Relaxed structures from a DFT study of Pd at the Σ9 (221)[1-10] symmetric tilt grain boundary in fcc Cu

They can include metastable forms and reference structures, such as a clean host or a free molecule. Learned potentials proposed many of the starting structures, and made any amorphous part.

A slab (Cu159Pd), relaxed in r2SCAN with the first 24 atoms held:
160
Lattice="5.0567 7.5851 0 -5.0567 7.5851 0 0 0 36.21" pbc="T T F"
Cu -3.795 8.882 16.549
Cu -1.267 8.882 16.549
Cu 1.262 8.882 16.549
Cu 3.79 8.882 16.549
Cu -2.531 6.708 17.066
Cu -0.002 6.707 17.066
Cu 2.526 6.708 17.066
Cu -0.002 14.293 17.066
Cu -1.267 4.665 17.564
Cu 1.262 4.665 17.564
Cu -1.267 12.25 17.564
Cu 1.262 12.25 17.564
Cu -0.002 0.872 18.65
Cu -2.531 8.457 18.65
Cu -0.002 8.457 18.65
Cu 2.526 8.457 18.65
Cu -1.267 2.915 19.148
Cu 1.262 2.915 19.148
Cu -1.267 10.5 19.148
Cu 1.262 10.5 19.148
Cu -2.531 5.089 19.665
Cu -0.002 5.089 19.665
Cu 2.526 5.089 19.665
Cu -0.002 12.674 19.665
Cu -2.525 6.701 6.48
Cu 0.003 6.701 6.48
Cu 2.532 6.701 6.481
Cu 0.003 14.286 6.48
Cu -1.261 4.629 6.991
Cu 1.267 4.629 6.991
Cu -1.261 12.214 6.991
Cu 1.267 12.214 6.991
Cu 0.003 2.544 7.544
Cu -2.525 10.129 7.545
Cu 0.003 10.129 7.544
Cu 2.532 10.129 7.544
Cu -3.789 8.055 8.107
Cu -1.261 8.055 8.107
Cu 1.268 8.055 8.107
Cu 3.796 8.055 8.107
Cu -2.525 5.918 8.774
Cu 0.003 5.918 8.774
Cu 2.532 5.918 8.774
Cu 0.004 13.503 8.774
Cu -1.261 3.784 9.338
Cu 1.267 3.784 9.338
Cu -1.261 11.369 9.338
Cu 1.267 11.369 9.338
Cu 0.003 1.676 9.927
Cu -2.525 9.261 9.927
Cu 0.003 9.261 9.927
Cu 2.532 9.261 9.927
Cu -3.79 7.174 10.536
Cu -1.262 7.174 10.537
Cu 1.266 7.174 10.536
Cu 3.795 7.174 10.536
Cu -2.527 5.055 11.121
Cu 0.001 5.055 11.121
Cu 2.53 5.055 11.121
Cu 0.001 12.64 11.121
Cu -1.263 2.94 11.71
Cu 1.265 2.94 11.711
Cu -1.263 10.525 11.711
Cu 1.265 10.525 11.711
Cu 0 0.848 12.33
Cu -2.528 8.433 12.33
Cu 0.001 8.433 12.33
Cu 2.529 8.433 12.33
Cu -3.792 6.33 12.911
Cu -1.263 6.33 12.911
Cu 1.266 6.33 12.911
Cu 3.794 6.33 12.911
Cu -2.528 4.203 13.486
Cu 0 4.203 13.486
Cu 2.529 4.203 13.486
Cu 0 11.788 13.486
Cu -1.264 2.109 14.117
Cu 1.264 2.108 14.117
Cu -1.264 9.693 14.117
Cu 1.264 9.694 14.117
Cu -0.001 0.017 14.721
Cu -2.529 7.602 14.721
Cu -0.001 7.602 14.721
Cu 2.528 7.603 14.721
Cu -1.265 5.471 15.246
Cu 1.263 5.471 15.246
Cu -1.265 13.056 15.246
Cu 1.263 13.056 15.246
Cu -0.001 3.353 15.889
Cu -2.529 10.938 15.889
Cu -0.001 10.938 15.889
Cu 2.528 10.938 15.889
Cu -3.793 7.144 20.327
Cu -1.265 7.144 20.327
Cu 1.263 7.145 20.324
Cu 3.793 7.145 20.324
Cu 0 1.677 20.966
Cu -2.529 9.26 20.969
Cu -0.002 9.262 20.966
Cu 2.527 9.264 20.967
Cu -1.264 3.811 21.492
Cu 1.263 3.808 21.491
Cu -1.265 11.393 21.49
Cu 1.262 11.396 21.492
Cu -2.529 5.899 22.1
Cu 0 5.9 22.1
Cu 2.528 5.897 22.09
Cu -0.001 13.485 22.1
Cu -3.794 7.992 22.732
Cu -1.265 7.992 22.732
Cu 1.262 7.995 22.725
Cu 3.793 7.995 22.725
Cu 0.002 2.538 23.299
Cu -2.528 10.12 23.302
Cu -0.002 10.123 23.299
Cu 2.529 10.127 23.301
Cu -1.264 4.641 23.89
Cu 1.263 4.637 23.881
Cu -1.262 12.222 23.881
Cu 1.265 12.226 23.89
Cu -2.528 6.732 24.512
Cu 0.001 6.733 24.513
Cu 2.529 6.721 24.476
Cu 0 14.318 24.514
Cu -3.789 8.848 25.095
Cu -1.268 8.849 25.095
Cu 1.249 8.864 25.077
Cu 3.809 8.864 25.078
Cu 0 3.381 25.68
Cu -2.528 10.966 25.677
Cu 0.002 10.966 25.681
Cu 2.529 10.964 25.688
Cu 1.245 5.442 26.291
Cu -1.269 5.465 26.299
Cu -1.244 13.027 26.291
Cu 1.272 13.05 26.299
Cu -5.015 7.577 26.894
Cu -2.527 7.579 26.887
Cu -0.039 7.578 26.894
Pd 2.53 7.576 26.914
Cu 1.27 2.137 27.448
Cu -1.268 9.723 27.448
Cu -1.246 2.163 27.47
Cu 1.249 9.749 27.47
Cu -2.527 4.271 28.129
Cu -0.003 4.271 28.126
Cu 2.529 4.275 28.115
Cu 0.005 11.856 28.126
Cu -3.787 6.341 28.698
Cu -1.269 6.342 28.698
Cu 1.238 6.317 28.747
Cu 3.819 6.317 28.747
Cu 0.002 0.849 29.241
Cu -2.528 8.434 29.232
Cu -0.001 8.435 29.241
Cu 2.528 8.45 29.312
Cu 1.266 2.923 29.744
Cu -1.266 10.508 29.744
Cu -1.262 2.928 29.771
Cu 1.263 10.514 29.772
